Relaxed surfaces of Ni6Sn2Cd2Tl (P-3m1)

Miller indices refer to the conventional cell with roughly a = 5.2 Å, c = 15.7 Å. A slab's termination, or an adsorbate's site, needn't be the most stable one. Unless it was free, the lattice is the bulk crystal's, which may come from another functional.

A (0001) slab (4 Cd, 12 Ni, 4 Sn and 2 Tl atoms), relaxed in RPBE:
22
Lattice="5.3087 0 0 -2.6544 4.5975 0 0 0 28.6216" pbc="T T F"
Tl 2.654 1.532 7.297
Cd 0 0 8.746
Cd 0 3.065 8.806
Sn 2.654 1.532 10.992
Ni 0 1.499 11.077
Ni -1.356 3.848 11.077
Ni 1.356 3.848 11.077
Ni 1.275 0.736 13.222
Ni 4.034 0.736 13.222
Sn 0 3.065 13.246
Ni 2.654 3.125 13.222
Ni 0 1.472 15.399
Sn 2.654 1.532 15.375
Ni -1.379 3.861 15.399
Ni 1.379 3.861 15.399
Ni 1.299 0.75 17.545
Ni 4.01 0.75 17.545
Ni 2.654 3.098 17.545
Sn 0 3.065 17.629
Cd 2.654 1.532 19.816
Cd 0 0 19.875
Tl 0 3.065 21.325

A (0001) slab with H added as an adsorbate (12 Cd, 1 H, 36 Ni, 12 Sn and 6 Tl atoms), relaxed in RPBE with the first 33 atoms held:
67
Lattice="0 9.195 0 -7.9631 4.5975 0 0 0 28.6216" pbc="T T F"
Tl -2.654 1.532 6.047
Tl -5.309 6.13 6.047
Tl 0 6.13 6.047
Cd 0 0 7.496
Cd -2.654 4.597 7.496
Cd -5.309 9.195 7.496
Cd -5.309 3.065 7.556
Cd 0 3.065 7.556
Cd -2.654 7.662 7.556
Sn -2.654 1.532 9.742
Sn -5.309 6.13 9.742
Sn 0 6.13 9.742
Ni 0 1.499 9.827
Ni -6.664 3.848 9.827
Ni -3.953 3.848 9.827
Ni -1.356 3.848 9.827
Ni -2.654 6.097 9.827
Ni -6.607 8.445 9.827
Ni -4.01 8.445 9.827
Ni -1.299 8.445 9.827
Ni -5.309 10.694 9.827
Ni -1.275 0.736 11.972
Sn -5.309 3.065 11.996
Ni -2.654 3.125 11.972
Sn 0 3.065 11.996
Ni -6.688 5.334 11.972
Ni -3.929 5.334 11.972
Ni -1.379 5.334 11.972
Ni -5.309 7.723 11.972
Sn -2.654 7.662 11.996
Ni 0 7.723 11.972
Ni -6.584 9.931 11.972
Ni -4.034 9.931 11.972
Sn -2.651 1.532 14.129
Ni -0.003 1.478 14.139
Sn -5.304 6.133 14.115
Ni -1.27 8.462 14.141
Sn -7.962 10.731 14.129
Ni -6.685 13.051 14.139
Ni -3.931 3.861 14.154
Ni -1.375 3.861 14.15
Ni -2.653 6.063 14.156
Ni -6.585 8.457 14.154
Ni -4.039 8.463 14.156
Ni -5.307 10.671 14.15
Ni -6.657 5.352 16.245
Ni -1.285 0.753 16.308
Ni -2.649 3.102 16.285
Ni -1.344 5.345 16.299
Ni -3.953 5.355 16.31
Ni -5.302 7.691 16.31
Ni -6.601 9.948 16.285
Ni -4.006 9.956 16.299
Ni -7.954 12.303 16.308
Sn -5.307 3.073 16.4
Sn -7.955 7.659 16.4
Sn -2.642 7.67 16.36
Cd -5.281 6.146 18.541
Cd -2.63 1.546 18.577
Cd -2.657 4.592 18.617
Cd -5.315 9.196 18.617
Cd -0.019 9.184 18.622
Cd -7.939 10.742 18.577
H -6.558 5.409 19.799
Tl -2.624 7.68 20.063
Tl -0.105 3.23 20.313
Tl -5.219 12.087 20.313

A (0001) slab with H added as an adsorbate (12 Cd, 1 H, 36 Ni, 12 Sn and 6 Tl atoms), relaxed in RPBE with the first 33 atoms held:
67
Lattice="0 9.195 0 -7.9631 4.5975 0 0 0 28.6216" pbc="T T F"
Tl -2.654 1.532 6.047
Tl -5.309 6.13 6.047
Tl 0 6.13 6.047
Cd 0 0 7.496
Cd -2.654 4.597 7.496
Cd -5.309 9.195 7.496
Cd -5.309 3.065 7.556
Cd 0 3.065 7.556
Cd -2.654 7.662 7.556
Sn -2.654 1.532 9.742
Sn -5.309 6.13 9.742
Sn 0 6.13 9.742
Ni 0 1.499 9.827
Ni -6.664 3.848 9.827
Ni -3.953 3.848 9.827
Ni -1.356 3.848 9.827
Ni -2.654 6.097 9.827
Ni -6.607 8.445 9.827
Ni -4.01 8.445 9.827
Ni -1.299 8.445 9.827
Ni -5.309 10.694 9.827
Ni -1.275 0.736 11.972
Sn -5.309 3.065 11.996
Ni -2.654 3.125 11.972
Sn 0 3.065 11.996
Ni -6.688 5.334 11.972
Ni -3.929 5.334 11.972
Ni -1.379 5.334 11.972
Ni -5.309 7.723 11.972
Sn -2.654 7.662 11.996
Ni 0 7.723 11.972
Ni -6.584 9.931 11.972
Ni -4.034 9.931 11.972
Sn -2.654 1.532 14.113
Ni -1.382 3.863 14.142
Sn -5.309 6.13 14.132
Sn 0 6.13 14.113
Ni -1.272 8.46 14.142
Ni -5.309 10.664 14.142
Ni -6.689 3.863 14.156
Ni -3.928 3.863 14.156
Ni -7.962 6.068 14.156
Ni -2.656 6.068 14.156
Ni -6.582 8.459 14.156
Ni -4.036 8.459 14.156
Ni -2.645 3.087 16.283
Ni -6.662 5.349 16.322
Ni -3.955 5.349 16.322
Ni -1.342 5.345 16.283
Ni -5.309 7.693 16.322
Ni -0.009 7.685 16.283
Ni -1.313 9.942 16.283
Ni -6.612 9.958 16.283
Ni -4.005 9.958 16.283
Sn -5.309 3.07 16.376
Sn -7.959 7.66 16.376
Sn -2.659 7.66 16.376
Cd -5.309 6.13 18.536
Cd -2.654 1.532 18.586
Cd -2.602 4.567 18.588
Cd 0 6.13 18.586
Cd -0.052 9.165 18.588
Cd -5.309 9.255 18.588
Tl -0.033 3.084 20.206
Tl -2.622 7.681 20.206
Tl -5.309 12.222 20.206
H -5.309 6.13 20.319

A (0001) slab (12 Cd, 36 Ni, 12 Sn and 6 Tl atoms), relaxed in RPBE with the first 33 atoms held:
66
Lattice="0 9.195 0 -7.9631 4.5975 0 0 0 28.6216" pbc="T T F"
Tl -2.654 1.532 6.047
Tl -5.309 6.13 6.047
Tl 0 6.13 6.047
Cd 0 0 7.496
Cd -2.654 4.597 7.496
Cd -5.309 9.195 7.496
Cd -5.309 3.065 7.556
Cd 0 3.065 7.556
Cd -2.654 7.662 7.556
Sn -2.654 1.532 9.742
Sn -5.309 6.13 9.742
Sn 0 6.13 9.742
Ni 0 1.499 9.827
Ni -6.664 3.848 9.827
Ni -3.953 3.848 9.827
Ni -1.356 3.848 9.827
Ni -2.654 6.097 9.827
Ni -6.607 8.445 9.827
Ni -4.01 8.445 9.827
Ni -1.299 8.445 9.827
Ni -5.309 10.694 9.827
Ni -1.275 0.736 11.972
Sn -5.309 3.065 11.996
Ni -2.654 3.125 11.972
Sn 0 3.065 11.996
Ni -6.688 5.334 11.972
Ni -3.929 5.334 11.972
Ni -1.379 5.334 11.972
Ni -5.309 7.723 11.972
Sn -2.654 7.662 11.996
Ni 0 7.723 11.972
Ni -6.584 9.931 11.972
Ni -4.034 9.931 11.972
Sn -2.654 1.533 14.127
Ni 0 1.473 14.149
Ni -6.688 3.861 14.149
Ni -3.929 3.862 14.149
Ni -1.379 3.861 14.149
Sn -5.309 6.13 14.127
Ni -2.654 6.071 14.15
Sn 0 6.13 14.127
Ni -6.583 8.459 14.149
Ni -4.033 8.459 14.15
Ni -1.276 8.458 14.149
Ni -5.309 10.667 14.149
Ni -1.298 0.751 16.297
Ni -2.654 3.098 16.297
Ni -6.664 5.348 16.297
Ni -3.953 5.347 16.296
Ni -1.354 5.347 16.297
Ni -5.309 7.696 16.296
Ni -6.607 9.945 16.297
Ni -4.01 9.946 16.297
Ni -7.962 12.293 16.297
Sn -5.309 3.066 16.382
Sn -7.962 7.662 16.382
Sn -2.654 7.663 16.386
Cd -2.653 1.533 18.577
Cd -7.961 4.599 18.635
Cd -2.654 4.597 18.631
Cd -5.308 6.131 18.58
Cd -5.309 9.196 18.631
Cd -7.962 10.728 18.577
Tl -0.004 3.073 20.09
Tl -2.654 7.663 20.055
Tl -5.304 12.252 20.09
